Relaxed structures from a DFT study of these cases:
- the reaction Zr* + F* + HBr(g) → ZrBr* + HF(g) at a top Zr atom (originally bonded to 6 F) on β-ZrF4(100)
- the reaction ZrBr* + 3 F* → Zr vacancy + ZrF3Br(g) at a top Zr atom (originally bonded to 6 F) on β-ZrF4(100)
- the reaction Zr* + 4 F* → Zr vacancy + ZrF4(g) at a top Zr atom (originally bonded to 6 F) on β-ZrF4(100)
- the reaction Zr* + 4 F* + HBr(g) → Zr vacancy + ZrF3Br(g) + HF(g) at a top Zr atom (originally bonded to 6 F) on β-ZrF4(100)
- the etch reaction ZrF4(s) + HBr(g) → ZrF3Br(g) + HF(g) of bulk ZrF4 (C2/c)
- the reaction Zr* + F* + SiBr4(g) → ZrBr* + SiFBr3(g) at a top Zr atom (originally bonded to 6 F) on β-ZrF4(100)
- the reaction Zr* + 4 F* + SiBr4(g) → Zr vacancy + ZrF3Br(g) + SiFBr3(g) at a top Zr atom (originally bonded to 6 F) on β-ZrF4(100)
- a top Zr atom (originally bonded to 6 F) carrying 1 Br (the surface has 1 F fewer) on β-ZrF4(100)

They can include metastable forms and reference structures, such as a clean host or a free molecule. Learned potentials proposed many of the starting structures, and made any amorphous part.

A slab (1 Br, 127 F and 32 Zr atoms), relaxed in r2SCAN+rVV10 with the first 54 atoms held:
160
Lattice="12.5928 0 0 3.1541 12.1914 0 0 0 32.5" pbc="T T F"
F 8.293 0.229 6.013
F 3.203 1.425 6
F 3.574 6.325 6.014
F 11.076 7.521 6
F 10.513 4.226 6.604
F 6.764 6.041 6.618
F 5.794 10.322 6.604
F 14.638 12.137 6.618
F 1.495 4.386 6.896
F 9.369 10.482 6.896
F 5.878 0.895 7.079
F 13.751 6.991 7.079
F 4.005 3.724 7.285
F 11.879 9.819 7.285
Zr 4.113 1.719 7.613
Zr 2.83 5.574 7.57
Zr 11.987 7.815 7.613
Zr 10.704 11.67 7.57
F 10.845 2.102 8.087
F 6.126 8.197 8.088
F 8.74 5.354 8.188
F 4.021 11.45 8.188
F 11.486 5.972 8.32
F 6.767 12.068 8.32
F 4.787 5.819 8.4
F 12.66 11.915 8.4
Zr 11.532 0.152 8.48
Zr 10.416 4.125 8.471
Zr 6.812 6.248 8.48
Zr 5.697 10.221 8.471
F 7.436 0.999 9.049
F 2.662 2.151 9
F 2.717 7.094 9.049
F 10.536 8.247 9.001
F 0.376 1.393 9.327
F 5.309 2.244 9.284
F 8.855 3.015 9.265
F 12.305 3.808 9.312
F 6.688 4.335 9.289
F 8.249 7.488 9.327
F 13.182 8.34 9.285
F 4.135 9.111 9.265
F 7.586 9.904 9.312
F 14.561 10.431 9.289
F 2.225 4.56 9.396
F 10.1 10.656 9.396
F 10.72 0.757 10.428
Zr 7.088 2.545 10.386
Zr 1.327 2.974 10.4
F 10.132 5.055 10.414
F 6.001 6.853 10.428
Zr 2.369 8.641 10.386
Zr 9.201 9.069 10.4
F 5.413 11.15 10.414
F 6.212 0.953 11.44
F 1.834 1.198 11.439
F 8.635 1.645 11.511
F 12.271 2.469 11.539
F 3.094 3.345 11.496
F 5.619 3.481 11.541
F 8.026 4.051 11.477
F 13.402 4.66 11.535
F 14.083 7.068 11.465
F 9.703 7.279 11.451
F 3.926 7.73 11.478
F 10.963 9.421 11.499
F 3.313 10.135 11.466
F 8.665 10.737 11.534
F 7.567 8.551 11.568
F 13.493 9.582 11.56
F 12.212 0.088 12.327
Zr 4.661 11.488 12.339
Zr 10.609 1.464 12.361
F 10.286 3.488 12.385
Zr 9.386 5.389 12.351
F 7.498 6.191 12.38
Zr 5.886 7.565 12.369
F 5.578 9.586 12.383
F 5.109 5.685 12.756
F 11.392 5.686 12.787
F 6.672 11.781 12.761
F 12.961 11.794 12.784
F 2.709 5.202 13.12
F 10.557 11.255 13.113
F 4.622 1.79 13.153
Zr 4.306 3.823 13.162
Zr 13.41 5.993 13.177
F 12.482 7.882 13.187
Zr 12.175 9.908 13.178
Zr 8.677 12.074 13.15
F 1.516 0.676 13.932
F 6.931 1.233 13.967
F 9.335 1.821 14.039
F 11.833 1.869 13.999
F 2.686 2.859 14.044
F 6.238 3.623 14.043
F 13.112 4.055 13.984
F 9.379 6.74 13.973
F 2.163 7.354 14.031
F 4.557 7.897 13.957
F 8.368 10.135 14.044
F 3.912 10.448 14.022
F 8.659 4.312 14.076
F 7.085 7.962 14.092
F 10.532 8.914 14.059
F 14.101 9.76 14.081
F 4.86 0.183 15.08
Zr 0.981 2.329 15.111
Zr 7.796 2.7 15.117
F 4.192 4.631 15.099
Zr 8.85 8.396 15.148
F 12.001 10.674 15.099
F 12.729 6.253 15.156
Zr 3.114 8.853 15.152
F 12.729 0.712 16.123
F 4.926 9.245 16.085
F 8.257 0.899 16.218
F 2.596 1.462 16.184
F 6.077 2.164 16.213
F 12.018 3.141 16.196
F 1.851 3.934 16.223
F 8.113 6.756 16.221
F 3.511 7.058 16.206
F 10.517 7.454 16.26
F 13.92 8.372 16.252
F 9.755 9.935 16.274
F 9.429 3.14 16.395
F 7.261 4.271 16.42
F 7.45 9.125 16.505
F 2.779 10.365 16.535
Zr 4.469 1.101 17.033
Zr 3.342 5.133 17.037
Zr 12.413 7.248 17.085
Zr 11.215 11.202 17.061
F 6.686 11.46 17.115
F 5.372 5.735 17.239
F 13.295 11.419 17.172
F 4.102 3.188 17.278
F 14.139 6.107 17.44
F 11.884 9.251 17.412
F 9.336 12.114 17.389
F 11.684 5.282 17.487
F 10.607 1.444 17.874
Zr 10.806 3.495 17.907
Zr 7.301 5.724 17.872
Zr 5.954 9.629 17.949
Zr 15.159 11.996 17.889
F 9.226 5.05 18.073
F 4.452 11.189 18.227
F 6.956 7.61 18.456
F 4.506 8.57 18.601
F 4.322 1.124 18.899
Br 0.599 2.188 18.872
F 3.445 5.124 18.908
F 11.331 11.421 18.92
F 12.303 7.278 18.962
F 6.886 4.777 19.441
F 6.903 10.125 19.498
F 14.664 11.399 19.592
F 10.407 3.455 19.739

A slab (1 Br, 127 F and 32 Zr atoms), relaxed in r2SCAN+rVV10 with the first 54 atoms held:
160
Lattice="12.5928 0 0 3.1541 12.1914 0 0 0 32.5" pbc="T T F"
F 8.293 0.229 6.013
F 3.203 1.425 6
F 3.574 6.325 6.014
F 11.076 7.521 6
F 10.513 4.226 6.604
F 6.764 6.041 6.618
F 5.794 10.322 6.604
F 14.638 12.137 6.618
F 1.495 4.386 6.896
F 9.369 10.482 6.896
F 5.878 0.895 7.079
F 13.751 6.991 7.079
F 4.005 3.724 7.285
F 11.879 9.819 7.285
Zr 4.113 1.719 7.613
Zr 2.83 5.574 7.57
Zr 11.987 7.815 7.613
Zr 10.704 11.67 7.57
F 10.845 2.102 8.087
F 6.126 8.197 8.088
F 8.74 5.354 8.188
F 4.021 11.45 8.188
F 11.486 5.972 8.32
F 6.767 12.068 8.32
F 4.787 5.819 8.4
F 12.66 11.915 8.4
Zr 11.532 0.152 8.48
Zr 10.416 4.125 8.471
Zr 6.812 6.248 8.48
Zr 5.697 10.221 8.471
F 7.436 0.999 9.049
F 2.662 2.151 9
F 2.717 7.094 9.049
F 10.536 8.247 9.001
F 0.376 1.393 9.327
F 5.309 2.244 9.284
F 8.855 3.015 9.265
F 12.305 3.808 9.312
F 6.688 4.335 9.289
F 8.249 7.488 9.327
F 13.182 8.34 9.285
F 4.135 9.111 9.265
F 7.586 9.904 9.312
F 14.561 10.431 9.289
F 2.225 4.56 9.396
F 10.1 10.656 9.396
F 10.72 0.757 10.428
Zr 7.088 2.545 10.386
Zr 1.327 2.974 10.4
F 10.132 5.055 10.414
F 6.001 6.853 10.428
Zr 2.369 8.641 10.386
Zr 9.201 9.069 10.4
F 5.413 11.15 10.414
F 6.21 0.949 11.433
F 1.829 1.195 11.44
F 8.639 1.646 11.503
F 12.275 2.461 11.548
F 3.088 3.344 11.501
F 5.617 3.48 11.54
F 8.027 4.053 11.474
F 14.077 7.055 11.451
F 9.712 7.283 11.454
F 3.921 7.741 11.482
F 10.971 9.439 11.477
F 3.306 10.156 11.458
F 8.667 10.731 11.54
F 13.4 4.641 11.557
F 7.574 8.546 11.578
F 13.495 9.574 11.55
Zr 9.387 5.391 12.349
Zr 4.661 11.485 12.334
F 12.209 0.102 12.38
Zr 10.608 1.467 12.366
F 10.288 3.489 12.377
F 7.496 6.187 12.378
Zr 5.888 7.561 12.374
F 5.579 9.582 12.371
F 5.093 5.684 12.738
F 11.394 5.678 12.799
F 6.667 11.78 12.753
F 12.952 11.793 12.759
F 4.613 1.79 13.134
F 2.7 5.186 13.144
F 10.554 11.269 13.126
Zr 4.303 3.82 13.164
Zr 13.413 5.999 13.176
F 12.47 7.885 13.177
Zr 12.174 9.911 13.165
Zr 8.672 12.075 13.151
F 1.528 0.675 13.94
F 6.914 1.254 13.94
F 9.322 1.81 14.013
F 11.816 1.928 14.046
F 6.236 3.648 14.03
F 9.376 6.733 13.982
F 2.175 7.378 13.983
F 4.573 7.892 13.96
F 10.489 8.934 13.986
F 3.931 10.448 14.014
F 2.694 2.84 14.071
F 13.108 4.059 14.06
F 8.656 4.315 14.057
F 7.092 7.932 14.112
F 14.107 9.769 14.051
F 8.338 10.145 14.057
F 4.845 0.204 15.074
Zr 0.993 2.293 15.126
Zr 7.786 2.706 15.096
F 4.197 4.627 15.101
F 12.763 6.292 15.133
Zr 8.862 8.406 15.142
Zr 3.112 8.867 15.144
F 12.015 10.639 15.096
F 12.686 0.682 16.089
F 4.916 9.224 16.091
F 8.225 0.935 16.188
F 6.048 2.194 16.184
F 1.881 3.906 16.245
F 3.466 7.041 16.186
F 10.568 7.584 16.17
F 13.929 8.368 16.232
F 2.569 1.443 16.251
F 9.47 3.136 16.302
F 8.237 6.728 16.316
F 9.771 9.97 16.258
F 7.297 4.267 16.427
F 12.195 3.071 16.511
F 7.457 9.086 16.507
F 2.733 10.369 16.488
Zr 3.335 5.14 17.03
Zr 4.48 1.099 17.052
F 11.429 5.383 17.145
Zr 12.406 7.274 17.052
Zr 11.252 11.23 17.054
F 13.285 11.666 17.106
F 5.389 5.78 17.171
F 6.748 11.444 17.152
F 4.104 3.206 17.308
F 14.073 6.063 17.443
F 11.956 9.295 17.442
F 9.366 12.146 17.375
Zr 10.782 3.594 17.875
Zr 7.261 5.708 17.89
Zr 15.219 11.976 17.945
Zr 5.977 9.577 17.96
F 10.669 1.618 18.198
F 4.482 11.018 18.165
F 9.126 4.814 18.307
F 7.059 7.581 18.509
F 0.511 1.248 18.617
F 4.604 8.4 18.578
F 4.388 1.148 18.919
F 3.485 5.213 18.894
F 12.135 7.16 18.91
F 11.324 11.444 18.915
F 6.722 4.774 19.429
F 6.901 10.087 19.52
F 11.459 3.907 19.591
Br 14.445 10.791 19.995

A slab (1 Br, 127 F and 32 Zr atoms), relaxed in r2SCAN+rVV10 with the first 54 atoms held:
160
Lattice="12.5928 0 0 3.1541 12.1914 0 0 0 32.5" pbc="T T F"
F 8.293 0.229 6.013
F 3.203 1.425 6
F 3.574 6.325 6.014
F 11.076 7.521 6
F 10.513 4.226 6.604
F 6.764 6.041 6.618
F 5.794 10.322 6.604
F 14.638 12.137 6.618
F 1.495 4.386 6.896
F 9.369 10.482 6.896
F 5.878 0.895 7.079
F 13.751 6.991 7.079
F 4.005 3.724 7.285
F 11.879 9.819 7.285
Zr 4.113 1.719 7.613
Zr 2.83 5.574 7.57
Zr 11.987 7.815 7.613
Zr 10.704 11.67 7.57
F 10.845 2.102 8.087
F 6.126 8.197 8.088
F 8.74 5.354 8.188
F 4.021 11.45 8.188
F 11.486 5.972 8.32
F 6.767 12.068 8.32
F 4.787 5.819 8.4
F 12.66 11.915 8.4
Zr 11.532 0.152 8.48
Zr 10.416 4.125 8.471
Zr 6.812 6.248 8.48
Zr 5.697 10.221 8.471
F 7.436 0.999 9.049
F 2.662 2.151 9
F 2.717 7.094 9.049
F 10.536 8.247 9.001
F 0.376 1.393 9.327
F 5.309 2.244 9.284
F 8.855 3.015 9.265
F 12.305 3.808 9.312
F 6.688 4.335 9.289
F 8.249 7.488 9.327
F 13.182 8.34 9.285
F 4.135 9.111 9.265
F 7.586 9.904 9.312
F 14.561 10.431 9.289
F 2.225 4.56 9.396
F 10.1 10.656 9.396
F 10.72 0.757 10.428
Zr 7.088 2.545 10.386
Zr 1.327 2.974 10.4
F 10.132 5.055 10.414
F 6.001 6.853 10.428
Zr 2.369 8.641 10.386
Zr 9.201 9.069 10.4
F 5.413 11.15 10.414
F 6.204 0.955 11.443
F 14.088 7.034 11.423
F 9.709 7.284 11.442
F 1.831 1.193 11.456
F 8.638 1.646 11.495
F 3.088 3.34 11.502
F 8.027 4.059 11.457
F 3.92 7.744 11.494
F 10.951 9.439 11.512
F 13.493 9.581 11.541
F 3.308 10.157 11.456
F 8.667 10.746 11.534
F 12.28 2.457 11.566
F 5.619 3.462 11.562
F 13.387 4.631 11.551
F 7.569 8.552 11.563
Zr 9.383 5.394 12.34
Zr 4.664 11.484 12.345
F 12.211 0.098 12.376
Zr 10.606 1.468 12.368
F 10.288 3.488 12.382
F 7.493 6.192 12.372
Zr 5.893 7.555 12.365
F 5.576 9.576 12.37
F 5.079 5.676 12.738
F 12.958 11.791 12.741
F 11.384 5.672 12.78
F 6.666 11.775 12.791
F 2.678 5.167 13.148
Zr 13.396 5.99 13.149
F 12.474 7.882 13.096
F 10.564 11.266 13.142
F 4.597 1.785 13.182
Zr 4.289 3.811 13.185
Zr 12.188 9.918 13.176
Zr 8.688 12.083 13.157
F 2.193 7.367 13.921
F 1.486 0.644 13.989
F 6.918 1.269 13.952
F 9.309 1.814 13.993
F 8.616 4.356 14.015
F 9.399 6.779 13.957
F 4.604 7.86 13.983
F 14.092 9.733 14.047
F 8.392 10.118 14.009
F 3.919 10.402 14.001
F 11.801 1.864 14.094
F 2.635 2.836 14.065
F 6.22 3.665 14.059
F 13.066 4.06 14.09
F 7.095 7.967 14.074
F 10.606 8.941 14.119
F 4.886 0.149 15.1
Zr 7.811 2.745 15.116
F 4.152 4.593 15.121
F 12.741 6.351 15.073
Zr 8.86 8.415 15.137
Zr 3.116 8.795 15.1
F 12.081 10.787 15.105
Zr 0.952 2.291 15.167
F 9.543 3.28 16.15
F 4.857 9.236 16.148
F 8.224 1 16.217
F 2.603 1.453 16.23
F 6.025 2.196 16.168
F 8.069 6.759 16.197
F 3.474 6.999 16.165
F 13.962 8.313 16.21
F 9.763 10.048 16.238
F 0.199 0.665 16.297
F 1.834 3.87 16.3
F 10.443 7.606 16.294
F 15.243 10.372 16.361
F 12.106 2.992 16.544
F 7.288 4.239 16.492
F 7.46 9.14 16.472
Zr 4.488 1.107 17.046
F 11.446 5.407 17.025
Zr 12.369 7.262 17.03
Zr 11.234 11.276 17.034
Zr 3.306 5.12 17.06
F 6.729 11.444 17.148
F 5.343 5.749 17.221
F 13.297 11.94 17.232
F 4.095 3.201 17.342
F 12.013 9.348 17.294
F 14.053 6.061 17.425
F 9.381 12.18 17.442
Zr 7.261 5.744 17.882
Zr 15.192 11.691 17.93
Zr 10.709 3.655 17.962
Zr 6.028 9.578 17.967
F 9.177 5.17 18.175
F 4.507 11.078 18.24
F 7.041 7.654 18.466
F 9.337 2.496 18.612
F 4.598 8.496 18.63
F 4.301 1.127 18.91
F 3.412 5.188 18.928
F 12.142 7.254 18.887
F 11.366 11.315 18.903
F 14.561 10.445 19.184
Br 12.306 1.633 19.367
F 11.384 4.472 19.523
F 6.781 4.869 19.471
F 6.914 10.142 19.528

A molecule (1 Br, 3 F and 1 Zr atoms), relaxed in r2SCAN+rVV10:
5
pbc="F F F"
Zr 0.088 -0.024 -0.061
F 0.2 1.152 -1.536
F -0.033 -1.797 -0.704
F 1.66 0.144 0.973
Br -1.916 0.525 1.327
